Relaxed structures: R-3m SrSn2As2(0001) on P63/mcm Zr5Ge3(0001)

4 cells of SrSn2As2(0001) on 1 of Zr5Ge3(0001), with [11-20] along [11-20]; the film is strained by −4.7% and −4.7% in the plane and +5.4% along its normal. The learned potential PET-MAD placed the film on the substrate, for up to three pairs of terminations. DFT then relaxed up to 6 Å on each side of the interface, with the rest of the substrate held and the rest of the film rigid, and the same atoms of each slab alone.

The interface (16 As, 15 Ge, 16 Sn, 8 Sr and 25 Zr atoms), relaxed in r2SCAN+rVV10:
80
Lattice="8.0616 0 0 -4.0308 6.9815 0 0 0 44.8" pbc="T T F"
Zr 2.023 0 7.237
Zr -1.01 1.754 7.239
Ge 1.561 2.698 7.184
Ge -2.471 4.28 7.185
Zr 3.017 5.227 7.24
Ge 0.918 6.981 7.188
Zr 4.03 2.327 8.364
Zr 0.001 4.654 8.362
Ge 3.156 0 9.884
Zr 1.011 1.754 9.949
Ge -1.579 2.736 9.884
Ge 2.452 4.249 9.887
Zr 5.04 5.232 9.948
Zr 6.038 0.002 9.952
Zr 4.033 2.328 11.309
Zr 0 4.654 11.309
Zr 2.047 0 12.717
Ge 4.935 0 12.717
Zr -1.024 1.773 12.717
Ge 1.563 2.708 12.717
Ge -2.468 4.274 12.717
Zr 3.007 5.209 12.717
Zr 4.031 2.327 14.116
Zr 0 4.654 14.116
Zr 1.029 1.735 15.498
Ge -1.558 2.726 15.457
Ge 2.457 4.253 15.534
Zr -3.001 5.206 15.521
Ge -0.876 6.964 15.539
Zr 1.984 6.976 15.483
Zr 4.03 2.328 16.945
Zr 0.009 4.612 17.016
Zr 7.078 1.657 18.025
Ge 4.899 0.027 18.28
Ge 5.587 4.233 18.281
Zr 3.035 5.253 18.286
Zr -1.949 6.949 18.256
Ge 1.631 2.698 18.392
Zr 4.112 2.465 19.963
Zr -0.393 3.825 20.112
Sn 7.453 0.565 20.658
Sn -0.699 6.703 20.983
Sn 2.144 4.722 21.115
Sn 5.474 4.29 22.018
As 1.45 6.979 22.574
As 3.34 2.879 22.683
As -2.846 6.863 22.697
As -0.329 3.226 22.844
Sr 3.348 5.48 24.703
Sr -0.607 5.64 24.704
Sr 5.518 2.123 24.825
Sr 1.399 2.05 24.95
As 3.415 0.922 26.856
As 7.445 0.922 26.856
As 1.399 4.413 26.856
As 5.43 4.413 26.856
Sn -0.615 3.251 28.289
Sn 3.415 3.251 28.289
Sn -2.631 6.742 28.289
Sn 1.4 6.742 28.289
Sn 1.399 2.086 30.673
Sn 5.43 2.086 30.673
Sn -0.616 5.577 30.673
Sn 3.415 5.577 30.673
As 3.414 0.922 32.104
As 7.445 0.922 32.104
As 1.399 4.413 32.104
As 5.43 4.413 32.104
Sr -0.619 3.252 34.168
Sr 3.412 3.252 34.168
Sr -2.634 6.742 34.168
Sr 1.397 6.742 34.168
As 1.399 2.09 36.18
As 5.43 2.09 36.18
As -0.616 5.581 36.18
As 3.415 5.581 36.18
Sn 3.415 0.924 37.643
Sn 7.446 0.924 37.643
Sn 1.399 4.415 37.643
Sn 5.43 4.415 37.643

The strained slab of R-3m SrSn2As2(0001) alone (16 As, 16 Sn and 8 Sr atoms), relaxed in r2SCAN+rVV10:
40
Lattice="8.0616 0 0 -4.0308 6.9815 0 0 0 30.24" pbc="T T F"
Sn 3.459 0.924 6.962
Sn 7.49 0.924 6.962
Sn 1.444 4.414 6.962
Sn 5.475 4.414 6.962
As -0.576 3.253 8.412
As 3.454 3.253 8.412
As -2.592 6.744 8.412
As 1.439 6.744 8.412
Sr 1.445 2.085 10.458
Sr 5.476 2.085 10.458
Sr -0.57 5.576 10.458
Sr 3.461 5.576 10.458
As 3.458 0.922 12.494
As 7.489 0.922 12.494
As 1.442 4.413 12.494
As 5.473 4.413 12.494
Sn -0.572 3.252 13.928
Sn 3.459 3.252 13.928
Sn -2.588 6.742 13.928
Sn 1.443 6.742 13.928
Sn 1.443 2.087 16.312
Sn 5.473 2.087 16.312
Sn -0.573 5.577 16.312
Sn 3.458 5.577 16.312
As 3.458 0.923 17.743
As 7.489 0.923 17.743
As 1.442 4.413 17.743
As 5.473 4.413 17.743
Sr -0.575 3.252 19.807
Sr 3.456 3.252 19.807
Sr -2.591 6.743 19.807
Sr 1.44 6.743 19.807
As 1.443 2.091 21.819
As 5.473 2.091 21.819
As -0.573 5.581 21.819
As 3.458 5.581 21.819
Sn 3.458 0.925 23.282
Sn 7.489 0.925 23.282
Sn 1.443 4.415 23.282
Sn 5.473 4.415 23.282

The interface (16 As, 15 Ge, 16 Sn, 8 Sr and 25 Zr atoms), relaxed in r2SCAN+rVV10:
80
Lattice="8.0616 0 0 -4.0308 6.9815 0 0 0 44.8" pbc="T T F"
Zr 0.008 4.654 6.616
Ge 1.553 2.762 7.897
Ge -2.413 4.254 7.884
Ge 0.869 6.943 7.896
Zr 1.997 0.006 8.102
Zr 7.061 1.725 8.103
Zr 3.036 5.244 8.105
Zr 4.03 2.326 9.14
Zr 0 4.657 9.37
Ge 3.145 0.024 10.713
Zr 1.014 1.779 10.726
Ge 6.465 2.717 10.709
Ge 2.478 4.243 10.714
Zr -3.003 5.215 10.719
Zr 1.983 6.975 10.725
Zr 4.031 2.327 12.134
Zr 0 4.654 12.134
Zr 2.047 0 13.532
Ge 4.935 0 13.532
Zr -1.024 1.773 13.532
Ge 1.563 2.708 13.532
Ge -2.468 4.274 13.532
Zr 3.007 5.209 13.532
Zr 4.03 2.328 14.949
Zr -0.007 4.645 14.941
Ge 3.127 0.009 16.285
Zr 0.988 1.749 16.331
Ge 6.464 2.7 16.347
Zr 5.044 5.194 16.302
Zr 1.969 6.965 16.338
Ge 2.456 4.236 16.36
Zr -0.014 4.666 17.745
Zr 4.001 2.294 17.887
Zr -2.003 6.921 18.907
Zr -1.007 1.797 19.048
Ge 5.573 4.192 19.048
Zr 2.964 5.247 19.101
Ge 1.576 2.74 19.163
Ge 0.858 6.979 19.188
Zr -0.139 4.642 20.555
Sn 3.88 2.032 21.442
Sn -2.726 5.941 21.549
Sn -0.216 2.015 22.062
Sn 2.143 5.596 22.133
As -0.187 4.522 23.244
As 1.916 1.017 23.299
As 4.136 4.324 23.325
As 5.806 0.943 23.384
Sr 1.943 3.326 25.292
Sr 3.949 6.759 25.318
Sr 6.011 3.239 25.433
Sr -0.152 6.769 25.398
As -0.09 2.116 27.416
As 3.941 2.116 27.416
As -2.105 5.606 27.416
As 1.926 5.606 27.416
Sn 1.926 0.954 28.849
Sn 5.957 0.954 28.849
Sn -0.089 4.445 28.849
Sn 3.942 4.445 28.849
Sn 1.926 3.28 31.233
Sn 5.956 3.28 31.233
Sn -0.09 6.771 31.233
Sn 3.941 6.771 31.233
As -0.09 2.116 32.664
As 3.941 2.116 32.664
As -2.105 5.607 32.664
As 1.925 5.607 32.664
Sr 1.923 0.954 34.728
Sr 5.954 0.954 34.728
Sr -0.092 4.445 34.728
Sr 3.939 4.445 34.728
As 1.926 3.284 36.74
As 5.957 3.284 36.74
As -0.09 6.774 36.74
As 3.941 6.774 36.74
Sn -0.09 2.118 38.203
Sn 3.941 2.118 38.203
Sn -2.105 5.609 38.203
Sn 1.926 5.609 38.203

The interface (16 As, 15 Ge, 16 Sn, 8 Sr and 25 Zr atoms), relaxed in r2SCAN+rVV10:
80
Lattice="8.0616 0 0 -4.0308 6.9815 0 0 0 44.8" pbc="T T F"
Zr 4.03 2.328 6.678
Zr 0.001 4.653 6.678
Ge 4.882 0 7.909
Ge 1.59 2.753 7.909
Ge -2.44 4.226 7.91
Zr 2.012 0 8.22
Zr -1.006 1.746 8.22
Zr 3.022 5.234 8.218
Zr 4.031 2.327 9.434
Zr 0 4.654 9.433
Zr 6.009 0.001 10.829
Zr 1.026 1.78 10.828
Ge 6.489 2.721 10.834
Ge 2.459 4.261 10.835
Zr 5.054 5.204 10.826
Ge -0.892 6.98 10.835
Zr 4.031 2.327 12.244
Zr 0 4.654 12.244
Zr 2.047 0 13.643
Ge 4.935 0 13.643
Zr -1.024 1.773 13.643
Ge 1.563 2.708 13.643
Ge -2.468 4.274 13.643
Zr 3.007 5.209 13.643
Zr 4.028 2.306 15.069
Zr -0.012 4.651 15.066
Zr 1.001 1.733 16.407
Ge 6.488 2.719 16.43
Zr 5.046 5.202 16.44
Zr 1.975 6.977 16.371
Ge 3.145 -0.001 16.505
Ge 2.444 4.234 16.471
Zr 4.035 2.339 18.006
Zr -0.012 4.641 17.994
Zr -0.959 1.673 19.069
Ge 5.628 4.192 19.147
Ge 0.916 6.975 19.13
Ge 1.557 2.721 19.194
Zr 3.008 5.214 19.173
Zr -1.93 6.981 19.274
Sn 3.279 1.535 21.79
Sn 1.456 5.211 21.822
Sn -2.681 5.436 21.786
Sn -0.674 1.678 21.981
As 3.511 3.952 23.152
As -0.64 4.148 23.185
As 5.33 0.507 23.326
As 1.287 0.638 23.502
Sr 5.448 2.875 25.336
Sr 1.383 2.976 25.347
Sr 3.345 6.338 25.347
Sr -0.693 6.404 25.4
As -0.663 1.744 27.403
As 3.368 1.744 27.403
As -2.678 5.235 27.403
As 1.352 5.235 27.403
Sn 1.353 0.583 28.836
Sn 5.384 0.583 28.836
Sn -0.662 4.073 28.836
Sn 3.369 4.073 28.836
Sn 1.353 2.908 31.22
Sn 5.383 2.908 31.22
Sn -0.663 6.399 31.22
Sn 3.368 6.399 31.22
As -0.663 1.745 32.651
As 3.368 1.745 32.651
As -2.679 5.235 32.651
As 1.352 5.235 32.651
Sr 1.35 0.583 34.715
Sr 5.381 0.583 34.715
Sr -0.665 4.074 34.715
Sr 3.366 4.074 34.715
As 1.353 2.912 36.727
As 5.383 2.912 36.727
As -0.663 6.403 36.727
As 3.368 6.403 36.727
Sn -0.663 1.746 38.19
Sn 3.368 1.746 38.19
Sn -2.678 5.237 38.19
Sn 1.353 5.237 38.19
